Relaxed structures: I4/mmm Bi2O2Se(112) on R-3m YOF(0001)

2 cells of Bi2O2Se(112) on 6 of YOF(0001), with [11-1] along [10-10]; the film is strained by +3.4% and −2.1% in the plane and −0.1% along its normal. The learned potential PET-MAD placed the film on the substrate, for up to three pairs of terminations. DFT then relaxed up to 6 Å on each side of the interface, with the rest of the substrate held and the rest of the film rigid, and the same atoms of each slab alone.

The interface (36 Bi, 36 F, 72 O, 18 Se and 36 Y atoms), relaxed in r2SCAN+rVV10:
198
Lattice="0 6.5576 0 -11.3581 0 0 0 0 53.76" pbc="T T F"
F -9.463 1.097 6.743
F -5.676 1.097 6.743
F -1.891 1.097 6.743
F -11.356 4.375 6.743
F -7.569 4.375 6.743
F -3.784 4.375 6.743
Y -7.572 2.186 7.805
Y -3.786 2.186 7.805
Y 0 2.186 7.805
Y -9.465 5.464 7.805
Y -5.679 5.464 7.805
Y -1.893 5.464 7.805
O -11.357 0 8.376
O -7.571 0 8.376
O -3.784 0 8.376
O -9.464 3.279 8.376
O -5.678 3.279 8.376
O -1.892 3.279 8.376
O -7.572 2.186 10.061
O -3.786 2.186 10.061
O 0 2.186 10.061
O -9.464 5.465 10.061
O -5.679 5.465 10.061
O -1.893 5.465 10.061
Y -7.573 0.001 10.624
Y -3.787 0.001 10.624
Y -0.001 0.001 10.624
Y -9.466 3.279 10.624
Y -5.68 3.279 10.624
Y -1.894 3.279 10.624
F -9.465 1.093 11.683
F -5.679 1.093 11.683
F -1.893 1.093 11.683
F -7.572 4.372 11.683
F -3.786 4.372 11.683
F 0 4.372 11.683
F -7.572 0 13.04
F -3.786 0 13.04
F 0 0 13.04
F -9.465 3.279 13.04
F -5.679 3.279 13.04
F -1.893 3.279 13.04
Y -9.465 1.093 14.086
Y -5.679 1.093 14.086
Y -1.893 1.093 14.086
Y -7.572 4.372 14.086
Y -3.786 4.372 14.086
Y 0 4.372 14.086
O -7.572 2.186 14.642
O -3.786 2.186 14.642
O 0 2.186 14.642
O -9.465 5.465 14.642
O -5.679 5.465 14.642
O -1.893 5.465 14.642
O -9.465 1.093 16.359
O -5.679 1.093 16.359
O -1.893 1.093 16.359
O -7.572 4.372 16.359
O -3.786 4.372 16.359
O 0 4.372 16.359
Y -7.572 2.186 16.914
Y -3.786 2.186 16.914
Y 0 2.186 16.914
Y -9.465 5.465 16.914
Y -5.679 5.465 16.914
Y -1.893 5.465 16.914
F -7.572 0 17.961
F -3.786 0 17.961
F 0 0 17.961
F -9.465 3.279 17.961
F -5.679 3.279 17.961
F -1.893 3.279 17.961
F -7.587 2.187 19.329
F -3.774 2.186 19.329
F 0.001 2.186 19.323
F -9.475 5.462 19.331
F -5.681 5.467 19.319
F -1.883 5.463 19.329
Y -7.582 0.013 20.357
Y -3.778 0.017 20.354
Y -9.483 3.278 20.395
Y -5.682 3.279 20.358
Y -1.875 3.276 20.392
Y -0.001 6.527 20.386
O -9.495 1.092 20.948
O -5.683 1.096 20.912
O -1.862 1.091 20.947
O -7.574 4.379 20.923
O -3.785 4.381 20.915
O -0.002 4.351 20.966
O -7.585 0.026 22.588
O -3.776 0.034 22.579
O -5.679 3.273 22.608
O -9.456 3.29 22.659
O -1.906 3.286 22.656
O 0.001 6.487 22.662
Y -3.806 4.416 23.134
Y -9.494 1.065 23.191
Y -5.683 1.087 23.167
Y -1.864 1.065 23.196
Y -7.55 4.41 23.151
Y -0.005 4.334 23.294
F -5.668 5.525 24.099
F -11.356 2.138 24.165
F -7.589 2.172 24.225
F -3.779 2.167 24.225
F -9.334 5.481 24.309
F -2.033 5.484 24.284
Bi -8.485 2.806 26.549
Bi -3.062 2.822 26.561
O -9.912 1.101 26.685
O -1.646 1.117 26.675
Se -0.098 4.239 26.795
O -7.257 1.075 26.862
O -4.3 1.093 26.859
Se -5.794 4.144 26.855
Bi -8.649 6.02 27.483
Bi -2.913 6.035 27.48
Bi -0.094 1.654 28.163
Bi -5.782 1.533 28.462
O -9.986 6.435 29.205
O -7.237 6.39 29.239
O -4.329 6.39 29.232
O -1.581 6.441 29.199
Se -8.652 3.159 29.267
Se -2.919 3.167 29.278
Bi -0.105 4.819 29.929
Bi -5.784 4.762 29.978
Bi -8.64 0.431 30.989
Bi -2.927 0.431 30.989
Se -5.784 2.069 31.743
Se -0.105 2.069 31.743
O -10.05 5.348 31.742
O -7.2 5.347 31.744
O -4.37 5.348 31.742
O -1.521 5.347 31.744
Bi -8.626 3.664 32.505
Bi -2.947 3.664 32.505
Bi -5.785 5.928 33.486
Bi -0.106 5.928 33.486
Se -8.624 0.967 34.246
Se -2.945 0.967 34.246
O -10.039 4.245 34.247
O -7.21 4.246 34.246
O -4.36 4.245 34.247
O -1.531 4.246 34.246
Bi -5.786 2.562 35.009
Bi -0.107 2.562 35.009
Bi -8.624 4.826 35.989
Bi -2.946 4.826 35.989
O -10.05 3.144 36.75
O -4.37 3.144 36.75
O -7.2 3.143 36.751
O -1.521 3.143 36.751
Se -5.784 6.423 36.75
Se -0.105 6.423 36.75
Bi -8.626 1.46 37.512
Bi -2.947 1.46 37.512
Bi -5.785 3.724 38.493
Bi -0.106 3.724 38.493
O -10.039 2.041 39.255
O -7.21 2.042 39.254
O -4.36 2.041 39.255
O -1.531 2.042 39.254
Se -8.624 5.321 39.254
Se -2.945 5.321 39.254
Bi -5.786 0.358 40.016
Bi -0.107 0.358 40.016
Bi -8.624 2.623 40.997
Bi -2.946 2.623 40.997
O -10.05 0.94 41.757
O -7.2 0.939 41.759
O -4.37 0.94 41.757
O -1.521 0.939 41.759
Se -5.784 4.219 41.758
Se -0.105 4.219 41.758
Bi -8.626 5.814 42.52
Bi -2.947 5.814 42.52
Bi -5.784 1.483 43.55
Bi -0.105 1.483 43.55
Se -8.628 3.129 44.297
Se -2.949 3.129 44.297
O -10.001 6.426 44.265
O -7.253 6.426 44.266
O -4.322 6.426 44.265
O -1.574 6.426 44.266
Bi -5.787 4.655 45.17
Bi -0.108 4.655 45.17
Bi -8.626 0.258 45.99
Bi -2.947 0.258 45.99
Se -5.793 2.109 46.644
Se -0.114 2.109 46.644
O -9.958 5.188 46.693
O -7.296 5.187 46.696
O -4.279 5.188 46.693
O -1.617 5.187 46.696
Bi -8.626 3.505 47.011
Bi -2.947 3.505 47.011

The strained slab of I4/mmm Bi2O2Se(112) alone (36 Bi, 36 O and 18 Se atoms), relaxed in r2SCAN+rVV10:
90
Lattice="0 6.5576 0 -11.3581 0 0 0 0 33.6" pbc="T T F"
Bi -8.629 2.763 6.525
Bi -2.949 2.761 6.525
O -9.96 1.088 6.842
O -7.3 1.088 6.843
O -4.282 1.087 6.844
O -1.619 1.087 6.844
Se -5.791 4.177 6.897
Se -0.112 4.177 6.897
Bi -8.629 6.014 7.563
Bi -2.95 6.014 7.562
Bi -5.79 1.616 8.362
Bi -0.109 1.616 8.362
Se -8.63 3.16 9.235
Se -2.951 3.158 9.235
O -9.997 6.406 9.279
O -7.262 6.406 9.279
O -4.318 6.407 9.277
O -1.583 6.407 9.278
Bi -5.79 4.798 9.969
Bi -0.111 4.797 9.969
Bi -8.629 0.422 11.049
Bi -2.95 0.421 11.049
Se -5.789 2.068 11.787
Se -0.11 2.068 11.787
O -10.054 5.347 11.787
O -7.204 5.346 11.788
O -4.375 5.347 11.787
O -1.525 5.346 11.788
Bi -8.63 3.663 12.549
Bi -2.951 3.663 12.549
Bi -5.789 5.928 13.53
Bi -0.11 5.928 13.53
Se -8.628 0.966 14.291
Se -2.949 0.966 14.291
O -10.044 4.244 14.292
O -7.214 4.245 14.291
O -4.365 4.244 14.292
O -1.535 4.245 14.291
Bi -5.791 2.561 15.053
Bi -0.112 2.561 15.053
Bi -8.629 4.826 16.034
Bi -2.95 4.826 16.034
O -10.054 3.143 16.794
O -7.204 3.142 16.796
O -4.375 3.143 16.794
O -1.525 3.142 16.796
Se -5.789 6.422 16.795
Se -0.11 6.422 16.795
Bi -8.63 1.459 17.557
Bi -2.951 1.459 17.557
Bi -5.789 3.724 18.538
Bi -0.11 3.724 18.538
O -10.044 2.041 19.299
O -7.214 2.041 19.298
O -4.365 2.041 19.299
O -1.535 2.041 19.298
Se -8.628 5.32 19.298
Se -2.949 5.32 19.298
Bi -5.791 0.358 20.061
Bi -0.112 0.358 20.061
Bi -8.629 2.622 21.041
Bi -2.95 2.622 21.041
O -10.054 0.939 21.802
O -7.204 0.939 21.803
O -4.375 0.939 21.802
O -1.525 0.939 21.803
Se -5.789 4.218 21.802
Se -0.11 4.218 21.802
Bi -8.63 5.813 22.564
Bi -2.951 5.813 22.564
Bi -5.789 1.483 23.594
Bi -0.11 1.483 23.594
Se -8.633 3.128 24.341
Se -2.954 3.128 24.341
O -10.005 6.426 24.309
O -7.258 6.425 24.311
O -4.326 6.426 24.309
O -1.579 6.425 24.311
Bi -5.792 4.654 25.214
Bi -0.113 4.654 25.214
Bi -8.63 0.257 26.035
Bi -2.951 0.257 26.035
Se -5.798 2.108 26.689
Se -0.119 2.108 26.689
O -9.962 5.187 26.738
O -7.3 5.186 26.74
O -4.283 5.187 26.738
O -1.621 5.186 26.74
Bi -8.631 3.504 27.055
Bi -2.952 3.504 27.055
